Relaxed point defects in GaSi7Ni4 (P-43m)

Each is one defect in a periodic cell, named by the atoms that it adds and removes. Nearby atoms may have rearranged, and its site needn't be the most stable one. Unless it was free, the lattice is the bulk crystal's, which may come from another functional.

One interstitial H atom (Ga4HNi16Si28), relaxed in PBEsol with the lattice free:
49
Lattice="-5.4289 -5.4307 -5.3737 -5.4295 -5.4295 5.3731 -5.4296 5.4302 -5.3725" pbc="T T T"
Si -10.837 -0.011 -8.077
Ni -9.45 -1.389 -6.752
Si -8.045 -5.358 -5.377
Ga -10.929 -5.339 -5.37
Si -13.558 -2.71 -5.383
Si -10.85 -2.695 -5.389
Si -8.103 -2.701 -5.392
Ga -10.852 -0.024 -5.388
Si -8.107 -0.02 -5.392
Si -8.04 2.63 -5.386
Ni -14.88 -4.029 -3.988
Ni -9.443 -4.031 -4.04
Ni -12.24 -1.389 -3.987
Ni -6.779 -1.389 -3.994
Ni -9.449 1.371 -4.042
Ni -6.781 4.04 -4.043
Si -13.549 -5.444 -2.705
Si -10.824 -5.445 -2.72
Si -8.13 -5.444 -2.721
Si -13.548 -2.72 -2.667
Si -10.825 -2.718 -2.704
Si -8.127 -2.718 -2.701
Si -5.411 -2.719 -2.674
Si -10.828 -0.001 -2.703
Si -8.13 -0.003 -2.705
Si -5.411 0.001 -2.68
Si -8.133 2.724 -2.725
Si -5.407 2.721 -2.705
Ni -9.448 -6.82 -1.396
Ni -12.186 -4.083 -1.411
Ni -6.818 -4.079 -1.404
Ni -9.45 -1.388 -1.378
Ni -6.821 1.412 -1.41
Ni -4.022 -1.388 -1.303
Si -10.827 -8.139 -0.01
Ga -10.824 -5.445 -0.006
Si -8.13 -5.442 -0.009
Si -5.48 -2.793 -0.004
Si -10.82 -2.732 -0.019
Si -8.138 -2.736 -0.019
Ga -10.815 0.014 -0.014
Si -8.144 0.011 -0.015
H -4.094 -1.313 0.191
Ni -6.807 -1.396 1.333
Ni -9.45 -4.059 1.379
Si -8.121 -5.428 2.699
Si -8.122 -2.711 2.672
Si -5.396 -2.709 2.653
Ni -6.761 -4.021 3.97
